Relaxed surfaces of ZrNbSn2Co4 (P4/mmm)

Miller indices refer to the conventional cell with roughly a = 4.4 Å, c = 6.2 Å. A slab's termination, or an adsorbate's site, needn't be the most stable one. Unless it was free, the lattice is the bulk crystal's, which may come from another functional.

A (100) slab (12 Co, 3 Nb, 6 Sn and 3 Zr atoms, net moment 13.1 μB), relaxed in r2SCAN+rVV10 with the first 8 atoms held:
24
Lattice="4.3777 0 0 0 6.1957 0 0 0 25.9444" pbc="T T F"
Zr 0 0 11.878
Co 2.189 1.605 11.878
Sn 0 3.098 11.878
Co 2.189 4.591 11.878
Sn 2.189 0 14.067
Co 0 1.605 14.067
Nb 2.189 3.098 14.067
Co 0 4.591 14.067
Sn 0 3.098 7.264
Zr 0 0 7.474
Co 2.189 1.656 7.727
Co 2.189 4.539 7.727
Sn 2.189 0 9.707
Co 0 1.598 9.652
Nb 2.189 3.098 9.688
Co 0 4.598 9.652
Sn 0 3.098 16.236
Zr 0 0 16.298
Co 2.189 1.598 16.257
Co 2.189 4.598 16.257
Nb 2.189 3.098 18.312
Co 0 1.637 18.417
Co 0 4.558 18.417
Sn 2.189 0 18.661

A (112) slab (20 Co, 5 Nb, 10 Sn and 5 Zr atoms, net moment 22.6 μB), relaxed in r2SCAN+rVV10:
40
Lattice="6.1911 0 0 0 8.7588 0 0 0 23.8375" pbc="T T F"
Sn 3.096 0.002 7.261
Sn 3.096 4.373 7.394
Zr 0 4.414 7.508
Co 1.477 2.127 7.613
Co 4.714 2.127 7.613
Co 1.592 6.607 7.738
Co 4.599 6.607 7.738
Nb 0 8.736 7.667
Zr 3.096 2.185 9.691
Co 1.536 4.418 9.738
Co 4.655 4.418 9.738
Nb 3.096 6.576 9.733
Co 1.561 8.724 9.673
Co 4.63 8.724 9.673
Sn 0 2.212 9.755
Sn 0 6.558 9.762
Zr 0 0.007 11.919
Sn 3.096 0.007 11.919
Co 1.547 2.244 11.939
Co 4.644 2.244 11.939
Nb 0 4.386 11.919
Sn 3.096 4.386 11.919
Co 1.547 6.528 11.898
Co 4.644 6.528 11.898
Sn 0 2.213 14.075
Nb 3.096 2.196 14.105
Co 1.536 4.353 14.1
Co 4.655 4.353 14.1
Sn 0 6.56 14.082
Zr 3.096 6.587 14.146
Co 1.561 0.048 14.164
Co 4.63 0.048 14.164
Co 1.592 2.164 16.099
Co 4.599 2.164 16.099
Nb 0 0.036 16.171
Co 1.477 6.644 16.225
Co 4.714 6.644 16.225
Zr 0 4.358 16.329
Sn 3.096 4.399 16.444
Sn 3.096 0.011 16.576

A (113) slab (24 Co, 6 Nb, 12 Sn and 6 Zr atoms, net moment 27.7 μB), relaxed in r2SCAN+rVV10 with the first 20 atoms held:
48
Lattice="6.1911 0 0 3.0955 11.1637 0 0 0 24.8321" pbc="T T F"
Sn 3.096 3.439 10.46
Zr 6.191 3.439 10.46
Co 4.643 5.617 10.936
Co 7.739 5.617 10.936
Sn 3.096 7.733 11.319
Nb 6.191 7.733 11.319
Co 4.643 9.849 11.702
Co 7.739 9.849 11.702
Zr 3.096 0.863 12.178
Sn 6.191 0.863 12.178
Co 1.548 3.042 12.654
Co 4.643 3.042 12.654
Nb 3.096 5.158 13.037
Sn 6.191 5.158 13.037
Co 4.643 7.274 13.42
Co 7.739 7.274 13.42
Zr 3.096 9.452 13.896
Sn 6.191 9.452 13.896
Co 1.548 0.466 14.372
Co 4.643 0.466 14.372
Sn 6.191 1.861 7.636
Co 4.48 10.826 7.699
Co 7.902 10.826 7.699
Nb 3.096 1.663 8.03
Co 1.603 3.813 8.373
Co 4.588 3.813 8.373
Sn 6.191 6.063 8.647
Zr 3.096 6.024 8.731
Co 4.6 8.201 9.278
Co 7.782 8.201 9.278
Sn 6.191 10.237 9.527
Nb 3.096 10.302 9.62
Co 1.554 1.286 9.994
Co 4.638 1.286 9.994
Sn 3.096 2.596 14.69
Nb 6.191 2.554 14.73
Co 1.571 4.703 15.139
Co 4.62 4.703 15.139
Sn 3.096 6.939 15.707
Zr 6.191 6.861 15.679
Co 4.678 9.148 15.992
Co 7.704 9.148 15.992
Nb 3.096 0.052 16.36
Co 1.59 2.16 16.703
Co 4.602 2.16 16.703
Sn 3.096 11.162 16.732
Zr 3.096 4.295 17.237
Sn 6.191 4.181 17.36

A (312) slab (36 Co, 9 Nb, 18 Sn and 9 Zr atoms, net moment 41.5 μB), relaxed in r2SCAN+rVV10 with the first 32 atoms held:
72
Lattice="8.7588 0 0 0.0065 10.7259 0 0 0 26.4206" pbc="T T F"
Sn 2.188 1.785 11.314
Sn 6.567 1.785 11.314
Co 6.53 4.435 11.337
Co 2.229 4.499 11.292
Nb 2.191 7.148 11.314
Zr 6.571 7.148 11.314
Co 2.154 9.798 11.337
Co 6.612 9.862 11.292
Co 8.718 2.647 12.601
Co 4.417 2.711 12.556
Sn 4.379 5.36 12.578
Sn 8.759 5.36 12.578
Co 4.342 8.01 12.601
Co 0.041 8.074 12.556
Zr 4.383 10.723 12.578
Nb 8.762 10.723 12.578
Co 6.605 0.923 13.82
Zr 2.188 3.572 13.842
Nb 6.567 3.572 13.842
Co 2.229 6.286 13.82
Sn 2.191 8.935 13.842
Sn 6.571 8.935 13.842
Co 2.147 0.859 13.865
Co 6.53 6.222 13.865
Sn 4.376 1.784 15.106
Sn 8.755 1.784 15.106
Co 8.718 4.433 15.129
Co 4.417 4.498 15.083
Nb 4.379 7.147 15.106
Zr 8.759 7.147 15.106
Co 4.342 9.796 15.129
Co 0.041 9.861 15.083
Sn 4.452 1.661 7.445
Zr 4.373 7.076 7.615
Co 4.478 9.813 7.764
Co 4.379 4.262 7.929
Sn 2.077 5.375 8.631
Sn 6.676 5.383 8.683
Zr 2.162 0.019 8.765
Co 6.419 8.049 8.833
Nb 6.543 0.011 8.917
Co 2.433 2.741 8.876
Co 6.403 2.705 8.896
Co 2.335 7.977 8.95
Zr 0.011 3.546 9.93
Sn 8.759 8.899 9.871
Co 4.396 0.869 10.042
Co 4.334 6.24 10.05
Co 8.721 0.848 10.078
Nb 4.387 3.586 10.112
Co 0.064 6.261 10.11
Sn 4.369 8.931 10.144
Co 6.584 2.749 16.306
Sn 6.566 5.351 16.299
Co 2.243 8.075 16.318
Co 6.52 8.026 16.373
Nb 2.198 10.72 16.375
Zr 6.575 10.717 16.363
Co 2.154 2.579 16.483
Sn 2.19 5.403 16.541
Nb 8.76 3.574 17.485
Co 4.546 6.319 17.459
Co 0.023 0.93 17.591
Co 4.429 0.88 17.583
Zr 4.331 3.604 17.648
Co 8.609 6.259 17.63
Sn 0.136 8.933 17.778
Sn 4.217 8.927 17.822
Nb 6.557 7.262 18.633
Co 6.673 4.564 18.74
Co 6.528 9.853 18.694
Sn 6.628 1.907 18.854
